Relaxed structures: Fm-3m HfC(100) on P63/mmc Zr(0001)

5 cells of HfC(100) on 6 of Zr(0001), with [011] along [11-20]; the film is strained by +2.7% and −1.2% in the plane and −0.1% along its normal. The learned potential PET-MAD placed the film on the substrate, for up to three pairs of terminations. DFT then relaxed up to 6 Å on each side of the interface, with the rest of the substrate held and the rest of the film rigid, and the same atoms of each slab alone.

The interface (25 C, 25 Hf and 30 Zr atoms), relaxed in r2SCAN+rVV10:
80
Lattice="3.2363 0 0 0 16.8164 0 0 0 35.84" pbc="T T F"
Zr 1.607 0.934 7.014
Zr 3.225 3.737 7.014
Zr 1.607 6.539 7.014
Zr 3.225 9.342 7.014
Zr 1.607 12.145 7.014
Zr 3.225 14.948 7.014
Zr 0.001 1.866 9.441
Zr 1.619 4.669 9.441
Zr 0.001 7.472 9.441
Zr 1.619 10.275 9.441
Zr 0.001 13.077 9.441
Zr 1.619 15.88 9.441
Zr 1.618 0.934 12.049
Zr 0 3.737 12.049
Zr 1.618 6.54 12.049
Zr 0 9.342 12.049
Zr 1.618 12.145 12.049
Zr 0 14.948 12.049
Zr 3.215 7.449 14.497
Zr 1.641 15.877 14.52
Zr 3.221 1.917 14.601
Zr 1.611 4.625 14.556
Zr 1.612 10.229 14.611
Zr 3.213 13.117 14.812
Zr 1.584 6.451 17.021
Zr 3.224 3.987 17.145
Zr 0.011 8.916 17.14
Zr 1.571 1.142 17.304
Zr 1.572 11.632 17.332
Zr 1.536 14.787 17.322
C 1.569 4.729 19.129
C 1.569 8.085 19.129
C 1.554 1.311 19.606
Hf 3.186 6.41 19.611
C 1.551 11.481 19.637
C 1.552 14.796 19.615
Hf 3.169 2.929 19.733
Hf 3.161 9.866 19.757
Hf 3.171 13.154 19.762
Hf 3.17 16.45 19.75
C 3.176 6.398 21.848
C 3.171 3.045 21.906
C 3.17 9.75 21.921
C 3.171 16.481 21.947
Hf 1.554 1.336 21.977
Hf 1.556 4.717 21.968
Hf 1.554 8.077 21.982
Hf 1.552 11.462 21.986
C 3.171 13.132 21.954
Hf 1.552 14.804 21.995
C 1.554 1.353 24.253
Hf 3.172 3.034 24.253
C 1.554 4.716 24.253
Hf 3.172 6.398 24.253
C 1.554 8.079 24.253
Hf 3.172 9.761 24.253
C 1.554 11.443 24.253
Hf 3.172 13.124 24.253
C 1.554 14.806 24.253
Hf 3.172 16.488 24.253
Hf 1.554 1.353 26.526
Hf 1.554 4.716 26.526
Hf 1.554 8.08 26.526
Hf 1.554 11.443 26.526
Hf 1.554 14.806 26.526
C 3.17 3.032 26.578
C 3.17 6.395 26.578
C 3.17 9.759 26.578
C 3.17 13.122 26.578
C 3.17 16.485 26.578
Hf 3.171 3.034 28.777
Hf 3.171 6.397 28.777
Hf 3.171 9.761 28.777
Hf 3.171 13.124 28.777
Hf 3.171 16.487 28.777
C 1.552 1.349 28.854
C 1.552 4.712 28.854
C 1.552 8.076 28.854
C 1.552 11.439 28.854
C 1.552 14.802 28.854

The strained slab of Fm-3m HfC(100) alone (25 C and 25 Hf atoms), relaxed in r2SCAN+rVV10:
50
Lattice="3.2363 0 0 0 16.8164 0 0 0 22.4" pbc="T T F"
C 1.551 1.33 6.588
C 1.551 4.694 6.588
C 1.551 8.057 6.588
C 1.551 11.42 6.588
C 1.551 14.784 6.588
Hf 3.17 3.013 6.662
Hf 3.17 6.376 6.662
Hf 3.17 9.74 6.662
Hf 3.17 13.103 6.662
Hf 3.17 16.466 6.662
Hf 1.552 1.331 8.905
C 3.17 3.013 8.878
Hf 1.552 4.695 8.905
C 3.17 6.376 8.878
Hf 1.552 8.058 8.905
C 3.17 9.74 8.878
Hf 1.552 11.421 8.905
C 3.17 13.103 8.878
Hf 1.552 14.784 8.905
C 3.17 16.466 8.878
C 1.552 1.332 11.201
Hf 3.17 3.013 11.201
C 1.552 4.695 11.201
Hf 3.17 6.377 11.201
C 1.552 8.058 11.201
Hf 3.17 9.74 11.201
C 1.552 11.421 11.201
Hf 3.17 13.103 11.201
C 1.552 14.785 11.201
Hf 3.17 16.466 11.201
Hf 1.552 1.332 13.473
C 3.167 3.011 13.525
Hf 1.552 4.695 13.473
C 3.167 6.374 13.525
Hf 1.552 8.059 13.473
C 3.167 9.737 13.525
Hf 1.552 11.422 13.473
C 3.167 13.101 13.525
Hf 1.552 14.785 13.473
C 3.167 16.464 13.525
Hf 3.169 3.013 15.724
Hf 3.169 6.376 15.724
Hf 3.169 9.74 15.724
Hf 3.169 13.103 15.724
Hf 3.169 16.466 15.724
C 1.55 1.328 15.801
C 1.55 4.691 15.801
C 1.55 8.055 15.801
C 1.55 11.418 15.801
C 1.55 14.781 15.801
